Relaxed structures: ZnS0.4375Te0.5625/Cd0.125Mg0.875S0.75Se0.0625Te0.1875 on Zn0.9375Cd0.0625Se(001)

Each layer is strained to the substrate's lattice, and an alloy is one quasirandom cell.

Bulk ZnS0.4375Te0.5625, strained in its (001) plane (7 S, 9 Te and 16 Zn atoms), relaxed in r2SCAN+rVV10:
32
Lattice="8.0271 0 0 0 8.0271 0 0 0 11.7262" pbc="T T T"
Zn 0.039 4.032 0.421
Zn 0.144 0.025 0.561
Zn 3.986 3.816 0.572
Zn 3.844 0.155 0.726
Te 6.06 0.047 2.116
S 1.946 0.08 2.091
Te 6.071 3.946 2.103
Te 1.962 3.984 2.125
Zn 1.993 6.214 3.442
Zn 1.866 1.87 3.624
Zn 5.997 6.005 3.66
Zn 6.229 1.995 3.84
S 0.111 1.973 5.18
Te 3.968 1.995 5.165
Te 0.064 6.028 5.167
Te 3.918 6.041 5.183
Zn 0.148 0.147 6.64
Zn 0.175 3.839 6.609
Zn 3.828 0.017 6.817
Zn 3.818 4.003 6.8
Te 6.059 0.056 8.131
Te 6.067 3.969 8.141
S 1.934 0.046 8.162
S 1.936 3.954 8.168
Zn 1.873 6.017 9.374
Zn 1.979 1.992 9.538
Zn 6.225 6.047 9.664
Zn 6.013 1.988 9.824
S 0.07 1.991 10.949
S 3.923 1.95 10.933
Te 3.964 6.038 10.947
S 0.117 6.065 10.948

Bulk Cd0.125Mg0.875S0.75Se0.0625Te0.1875, strained in its (001) plane (2 Cd, 14 Mg, 12 S, 1 Se and 3 Te atoms), relaxed in r2SCAN+rVV10:
32
Lattice="8.0271 0 0 0 8.0271 0 0 0 12.0818" pbc="T T T"
Mg 4.182 4.014 0.639
Mg 7.86 4.077 0.69
Mg 0 7.964 0.911
Cd 4.024 8.01 0.868
Te 2.023 4.017 2.293
S 6.007 4.023 2.293
S 1.965 8.021 2.342
S 6.073 8.016 2.352
Mg 6.025 2 3.738
Mg 6.019 6.025 3.746
Mg 2.005 1.836 3.909
Mg 2.007 6.19 3.915
S 4.058 1.903 5.232
S 7.986 1.898 5.247
S 4.059 6.122 5.228
S 7.982 6.118 5.236
Mg 4.022 4.015 6.445
Mg 8.02 4.012 6.448
Mg 4.04 8.019 6.816
Mg 7.993 8.012 6.843
Te 2.009 4.098 8.236
S 2.013 7.954 8.239
Te 6.021 4.025 8.271
S 6.006 8.009 8.287
Mg 5.964 1.833 9.845
Cd 2.043 1.894 9.86
Mg 6.026 6.193 9.907
Mg 2.001 6.196 9.962
S 4.04 6.04 11.332
Se 7.95 1.926 11.42
S 4.086 1.976 11.376
S 8.001 6.103 11.384

A superlattice of the two layers (3 Cd, 21 Mg, 28 S, 1 Se, 19 Te and 24 Zn atoms), relaxed in r2SCAN:
96
Lattice="8.0271 0 0 0 8.0271 0 0 0 35.7224" pbc="T T T"
Zn 8.005 4.034 0.444
Zn 4.032 3.956 0.486
Zn 0.07 0.018 0.609
Zn 3.931 0.031 0.668
S 1.978 0.052 2.012
Te 1.985 3.997 2.04
Te 6.04 3.966 2.129
Te 6.042 0.025 2.18
Zn 1.987 6.205 3.4
Zn 1.888 1.865 3.539
Zn 5.996 5.992 3.71
Zn 6.199 2.005 3.844
S 0.123 1.97 5.122
Te 3.942 1.988 5.152
Te 0.083 6.016 5.158
Te 3.893 6.035 5.175
Zn 0.146 0.151 6.605
Zn 0.174 3.817 6.584
Zn 3.82 0.01 6.805
Zn 3.812 3.995 6.78
S 1.923 0.039 8.14
Te 6.057 0.049 8.11
S 1.929 3.942 8.142
Te 6.062 3.963 8.119
Zn 1.865 6.002 9.342
Zn 1.974 1.986 9.506
Zn 6.216 6.041 9.653
Zn 6.004 1.982 9.806
S 0.073 1.986 10.918
S 3.905 1.953 10.912
Te 3.944 6.028 10.928
S 0.12 6.055 10.922
Zn 0.049 4.023 12.123
Zn 0.159 0.02 12.252
Zn 3.966 3.811 12.296
Zn 3.802 0.154 12.423
Te 6.05 0.058 13.74
S 1.927 0.081 13.838
Te 6.074 3.951 13.777
Te 1.945 3.972 13.869
Zn 1.963 6.207 15.192
Zn 5.999 6.045 15.282
Zn 1.818 1.871 15.404
Zn 6.239 1.97 15.472
Te 4.021 2.015 16.833
Te 3.965 6.011 16.839
S 0.02 1.934 16.935
Te 8.015 6.068 16.88
Mg 7.876 3.849 18.444
Mg 0.02 0.135 18.62
Cd 4.023 0.007 18.723
Mg 4.176 4.007 18.655
S 6.131 0.027 20.127
S 6.083 3.98 20.141
S 1.926 0.021 20.153
Te 1.954 3.987 20.163
Mg 6.077 6.054 21.513
Mg 6.044 1.963 21.585
Mg 1.985 6.208 21.707
Mg 2.006 1.811 21.764
S 4.071 1.889 23.048
S 4.08 6.125 22.961
S 7.986 6.126 23.047
S 7.991 1.891 23.081
Mg 4.052 4.031 24.205
Mg 8.013 4.015 24.244
Mg 4.053 7.985 24.598
Mg 8.008 8.01 24.643
Te 2.029 4.13 25.988
S 2.03 7.967 26.009
Te 6.021 4.027 26.056
S 6.015 8.004 26.057
Mg 5.971 1.822 27.61
Cd 2.046 1.927 27.61
Mg 2.008 6.22 27.724
Mg 6.042 6.203 27.676
S 4.093 1.982 29.121
S 4.05 6.063 29.07
S 8.012 6.117 29.123
Se 7.955 1.927 29.176
Mg 4.202 4.034 30.431
Mg 7.858 4.099 30.496
Mg 0.003 7.954 30.739
Cd 4.019 8.023 30.701
Te 2.038 4.036 32.042
S 6.009 4.046 32.09
S 1.963 8.01 32.175
S 6.074 8.008 32.177
Mg 6.027 2.017 33.513
Mg 6 6.025 33.578
Mg 1.999 1.884 33.662
Mg 2.036 6.147 33.715
S 4.042 1.944 34.976
S 7.995 1.978 34.982
S 8.004 6.08 34.997
S 4.046 6.061 35.071
